Relaxed point defects in LaTaO4 (P2/c)

Each is one defect in a periodic cell, named by the atoms that it adds and removes. Nearby atoms may have rearranged, and its site needn't be the most stable one. Unless it was free, the lattice is the bulk crystal's, which may come from another functional.

F in place of one O atom (FLa12O47Ta12, atomic moments summing to 0.8 μB), loosely relaxed in r2SCAN:
72
Lattice="5.9609 -5.7213 -5.4337 5.9609 5.7213 -5.4337 4.0383 0 10.8941" pbc="T T T"
O 10.304 -0.581 -8.79
La 11.454 -1.33 -6.795
Ta 8.778 1.821 -6.795
O 9.987 0.589 -6.066
O 7.46 -3.219 -5.459
O 7.443 2.502 -5.468
O 9.789 -2.464 -5.437
O 7.264 -0.569 -4.825
O 12.61 -0.571 -4.803
La 5.795 -4.385 -4.089
Ta 8.493 -1.788 -4.092
La 5.807 1.33 -4.077
La 11.138 1.35 -4.08
Ta 8.459 3.914 -4.065
O 4.328 -0.576 -3.347
O 9.669 -0.545 -3.341
O 4.147 -3.218 -2.692
O 9.484 -3.175 -2.714
O 7.123 -2.441 -2.74
O 4.15 2.508 -2.693
O 9.479 2.502 -2.682
O 7.137 3.217 -2.744
O 6.95 -5.159 -2.094
O 6.939 0.589 -2.082
O 12.275 0.567 -2.086
Ta 8.018 -3.776 -1.459
Ta 2.82 1.83 -1.356
Ta 8.146 1.823 -1.353
La 10.787 -1.351 -1.349
La 5.47 -1.315 -1.323
O 4.012 0.593 -0.611
O 9.338 0.575 -0.622
O 14.664 0.562 -0.604
O 6.744 -3.13 -0.004
O 9.134 -2.562 0.023
O 3.809 -2.487 0.033
O 6.818 2.512 -0.017
O 12.135 2.489 -0.021
O 9.157 3.223 0.026
O 1.305 -0.576 0.618
O 11.949 -0.588 0.637
O 6.628 -0.525 0.663
Ta 7.806 -1.827 1.348
Ta 13.145 -1.825 1.376
La 10.48 1.319 1.374
La 5.16 1.353 1.382
Ta 7.826 3.895 1.366
O 3.69 -0.574 2.129
O 9.052 -0.61 2.079
O 9.042 5.137 2.079
O 6.5 -2.5 2.711
O 11.802 -2.519 2.697
O 6.5 3.222 2.707
O 11.81 3.211 2.705
O 8.83 -3.239 2.762
O 8.831 2.495 2.758
O 6.286 0.582 3.376
O 11.63 0.571 3.362
Ta 7.509 -3.919 4.087
La 4.882 -1.388 4.07
La 10.156 -1.337 4.091
Ta 7.5 1.819 4.094
La 10.167 4.373 4.09
F 3.402 0.53 4.8
O 8.692 0.572 4.822
O 6.169 2.489 5.43
O 8.511 -2.515 5.484
O 8.504 3.214 5.473
O 5.973 -0.594 6.077
Ta 7.184 -1.826 6.815
La 4.53 1.345 6.834
O 5.659 0.582 8.801

F in place of one O atom (FLa24O95Ta24, charge +1), relaxed in r2SCAN:
144
Lattice="-6.6018 0 10.8764 -4.6792 11.4426 -5.4515 -4.6792 -11.4426 -5.4515" pbc="T T T"
O -8.184 -2.497 -8.204
O -8.195 3.235 -8.178
O -8.325 0.586 -7.549
Ta -7.313 1.98 -6.893
Ta -7.176 -3.9 -6.818
La -9.844 -1.347 -6.813
O -5.98 -5.135 -6.075
O -11.296 0.581 -6.091
F -5.998 0.59 -6.131
O -5.986 6.288 -6.079
O -8.499 -3.211 -5.482
O -8.585 2.556 -5.54
O -6.163 -8.232 -5.417
O -6.163 -2.477 -5.445
O -6.206 3.145 -5.435
O -6.168 8.936 -5.427
O -8.662 -0.552 -4.854
O -8.686 5.156 -4.83
La -4.868 -10.123 -4.113
Ta -7.503 -7.54 -4.095
La -10.16 -4.382 -4.095
La -4.837 -4.375 -4.091
Ta -7.493 -1.812 -4.105
La -10.181 1.333 -4.091
Ta -7.499 3.912 -4.094
La -4.834 7.068 -4.093
La -4.802 1.345 -4.043
O -6.31 -6.289 -3.363
O -11.624 -0.574 -3.365
O -6.277 -0.563 -3.401
O -6.297 5.136 -3.37
O -6.296 10.863 -3.356
O -8.826 -2.486 -2.774
O -3.507 -2.506 -2.759
O -8.82 3.215 -2.782
O -3.514 3.208 -2.76
O -6.483 -8.933 -2.698
O -11.809 -3.213 -2.707
O -6.49 -3.203 -2.709
O -11.815 2.501 -2.704
O -6.483 2.5 -2.711
O -6.486 8.228 -2.702
O -9.014 -5.136 -2.111
O -3.697 -5.145 -2.103
O -9.012 0.579 -2.119
O -3.69 0.583 -2.1
O -9.006 6.3 -2.115
O -3.692 6.303 -2.103
Ta -7.821 -9.623 -1.373
Ta -7.83 -3.884 -1.381
Ta -2.499 -3.906 -1.365
La -10.48 -1.335 -1.375
La -5.159 -1.341 -1.372
Ta -13.147 1.816 -1.377
Ta -7.815 1.816 -1.378
Ta -2.494 1.83 -1.36
La -10.465 4.389 -1.388
La -5.16 4.39 -1.363
Ta -7.816 7.543 -1.374
La -5.23 -7.001 -1.345
O -11.946 -5.142 -0.643
O -6.638 -5.124 -0.628
O -11.948 0.581 -0.635
O -6.621 0.576 -0.645
O -1.305 0.579 -0.627
O -6.62 6.302 -0.638
O -9.15 -3.206 -0.05
O -9.148 2.499 -0.052
O -9.153 -8.943 -0.042
O -6.823 -8.223 0.026
O -3.828 -3.216 -0.038
O -12.129 -2.494 0.016
O -6.811 -2.492 0.014
O -3.826 2.507 -0.036
O -12.123 3.234 0.003
O -6.812 3.218 0.014
O -9.143 8.229 -0.046
O -6.806 8.941 0.021
O -9.34 -6.301 0.61
O -14.655 -0.574 0.608
O -9.336 -0.573 0.618
O -4.009 -0.577 0.614
O -9.333 5.141 0.609
O -4.014 5.144 0.618
La -10.795 -4.388 1.336
Ta -13.456 -1.811 1.346
Ta -8.133 -1.814 1.343
La -10.79 1.334 1.343
Ta -13.422 3.915 1.321
Ta -8.141 3.899 1.346
La -10.786 7.067 1.342
Ta -8.138 9.625 1.349
Ta -8.15 -7.538 1.356
La -5.478 -4.37 1.361
Ta -2.818 -1.819 1.352
La -5.481 1.337 1.352
O -12.266 -6.299 2.081
O -6.945 -6.3 2.083
O -12.269 -0.573 2.112
O -6.946 -0.573 2.087
O -12.249 5.149 2.075
O -6.946 5.14 2.084
O -9.475 -8.227 2.685
O -12.445 -3.221 2.727
O -7.126 -3.214 2.74
O -9.463 -2.515 2.671
O -4.145 -2.501 2.684
O -12.462 2.52 2.736
O -7.14 2.498 2.74
O -9.478 3.215 2.676
O -4.146 3.22 2.688
O -9.468 8.939 2.676
O -9.658 -10.865 3.336
O -9.648 -5.148 3.333
O -9.68 0.578 3.347
O -4.332 0.579 3.339
O -9.654 6.301 3.337
La -11.07 -1.397 4.034
La -11.117 -7.053 4.067
Ta -8.445 -3.915 4.068
La -5.8 -1.334 4.075
Ta -8.466 1.817 4.071
La -11.103 4.391 4.072
La -5.805 4.382 4.072
Ta -8.458 7.545 4.073
La -11.118 10.098 4.06
O -7.254 -5.152 4.81
O -7.278 0.575 4.808
O -9.782 -8.943 5.422
O -9.785 -3.225 5.389
O -9.804 2.498 5.404
O -9.786 8.231 5.401
O -7.452 -2.505 5.46
O -7.465 3.216 5.458
O -9.996 -0.589 6.047
O -9.958 -6.304 6.063
O -4.653 -0.576 6.064
O -9.978 5.14 6.056
Ta -8.782 -1.821 6.789
La -6.125 1.334 6.794
Ta -8.777 3.904 6.793
O -7.597 -0.577 7.529
O -7.773 -3.221 8.18
O -7.773 2.509 8.187

F in place of one O atom (FLa12O47Ta12, charge +1), loosely relaxed in HSE06:
72
Lattice="5.9609 -5.7213 -5.4337 5.9609 5.7213 -5.4337 4.0383 0 10.8941" pbc="T T T"
O 10.312 -0.6 -8.778
La 11.453 -1.344 -6.785
Ta 8.781 1.823 -6.793
O 9.988 0.595 -6.066
O 7.456 2.496 -5.458
O 7.469 -3.223 -5.433
O 9.791 -2.474 -5.41
O 7.278 -0.597 -4.792
O 12.619 -0.58 -4.812
La 5.769 -4.408 -4.106
Ta 8.495 -1.807 -4.084
La 5.806 1.336 -4.071
La 11.107 1.321 -4.069
Ta 8.461 3.9 -4.058
O 4.32 -0.585 -3.356
O 9.679 -0.586 -3.338
O 4.151 -3.215 -2.692
O 9.455 -3.2 -2.678
O 7.128 -2.486 -2.704
O 4.145 2.503 -2.677
O 9.473 2.486 -2.681
O 7.143 3.215 -2.729
O 6.995 -5.122 -2.079
O 6.941 0.59 -2.075
O 12.275 0.579 -2.084
Ta 8.009 -3.739 -1.428
La 5.413 -1.276 -1.335
La 10.824 -1.326 -1.33
Ta 2.82 1.833 -1.342
Ta 8.145 1.816 -1.344
O 4.01 0.606 -0.593
O 9.339 0.582 -0.606
O 14.665 0.57 -0.618
O 6.745 -3.166 -0.071
O 9.117 -2.578 0.028
O 3.815 -2.495 0.036
O 6.826 2.496 -0.002
O 12.142 2.49 -0.03
O 9.151 3.235 0.02
O 1.3 -0.597 0.639
O 6.633 -0.585 0.653
O 11.953 -0.598 0.659
Ta 7.831 -1.82 1.37
Ta 13.147 -1.832 1.39
La 5.179 1.333 1.39
La 10.488 1.335 1.38
Ta 7.829 3.891 1.368
O 3.697 -0.598 2.133
O 9.028 -0.606 2.097
O 9.047 5.13 2.067
O 6.512 -2.521 2.686
O 11.808 -2.521 2.717
O 6.496 3.22 2.71
O 11.819 3.208 2.707
O 8.837 -3.23 2.754
O 8.824 2.502 2.761
O 6.287 0.59 3.384
O 11.626 0.586 3.373
Ta 7.514 -3.917 4.081
La 4.895 -1.407 4.064
La 10.162 -1.331 4.108
Ta 7.501 1.824 4.1
La 10.166 4.367 4.095
F 3.361 0.602 4.768
O 8.697 0.589 4.823
O 6.167 2.493 5.439
O 8.509 -2.521 5.48
O 8.495 3.213 5.482
O 5.966 -0.612 6.076
Ta 7.18 -1.834 6.809
La 4.571 1.327 6.872
O 5.67 0.588 8.821

F in place of one O atom (FLa12O47Ta12, atomic moments summing to 0.8 μB), relaxed in HSE06:
72
Lattice="5.9609 -5.7213 -5.4337 5.9609 5.7213 -5.4337 4.0383 0 10.8941" pbc="T T T"
O 10.304 -0.603 -8.789
La 11.452 -1.334 -6.794
Ta 8.777 1.822 -6.79
O 9.985 0.599 -6.064
O 7.468 -3.227 -5.455
O 7.45 2.493 -5.456
O 9.789 -2.473 -5.437
O 7.267 -0.586 -4.822
O 12.604 -0.595 -4.796
La 5.789 -4.393 -4.095
Ta 8.494 -1.801 -4.094
La 5.809 1.319 -4.073
La 11.137 1.344 -4.073
Ta 8.462 3.901 -4.06
O 4.336 -0.599 -3.336
O 9.666 -0.561 -3.347
O 7.117 -2.446 -2.755
O 4.143 -3.23 -2.694
O 9.49 -3.167 -2.725
O 4.145 2.493 -2.697
O 9.474 2.5 -2.681
O 7.14 3.211 -2.737
O 6.936 -5.151 -2.089
O 6.945 0.595 -2.073
O 12.275 0.585 -2.077
Ta 8.02 -3.783 -1.462
Ta 2.825 1.826 -1.354
La 5.482 -1.326 -1.311
La 10.788 -1.346 -1.35
Ta 8.147 1.825 -1.348
O 4.013 0.6 -0.605
O 9.344 0.59 -0.621
O 14.668 0.575 -0.61
O 6.743 -3.136 0.044
O 3.805 -2.488 0.031
O 9.138 -2.546 0.025
O 6.826 2.502 -0.007
O 12.142 2.483 -0.007
O 9.153 3.224 0.029
O 1.305 -0.596 0.63
O 11.95 -0.604 0.642
O 6.645 -0.548 0.667
Ta 7.812 -1.841 1.356
Ta 13.142 -1.835 1.378
La 5.164 1.345 1.384
La 10.481 1.316 1.378
Ta 7.827 3.887 1.372
O 3.692 -0.592 2.133
O 9.049 -0.621 2.085
O 9.038 5.122 2.086
O 6.515 -2.497 2.733
O 11.81 -2.515 2.709
O 6.506 3.22 2.716
O 11.817 3.212 2.72
O 8.831 -3.241 2.761
O 8.827 2.49 2.759
O 6.281 0.594 3.386
O 11.628 0.584 3.367
Ta 7.508 -3.912 4.094
La 4.89 -1.391 4.082
La 10.155 -1.336 4.093
Ta 7.498 1.822 4.099
La 10.165 4.37 4.097
F 3.413 0.518 4.846
O 8.691 0.583 4.823
O 6.171 2.483 5.44
O 8.507 -2.512 5.485
O 8.495 3.214 5.469
O 5.979 -0.61 6.09
Ta 7.188 -1.835 6.826
La 4.539 1.342 6.853
O 5.664 0.589 8.808
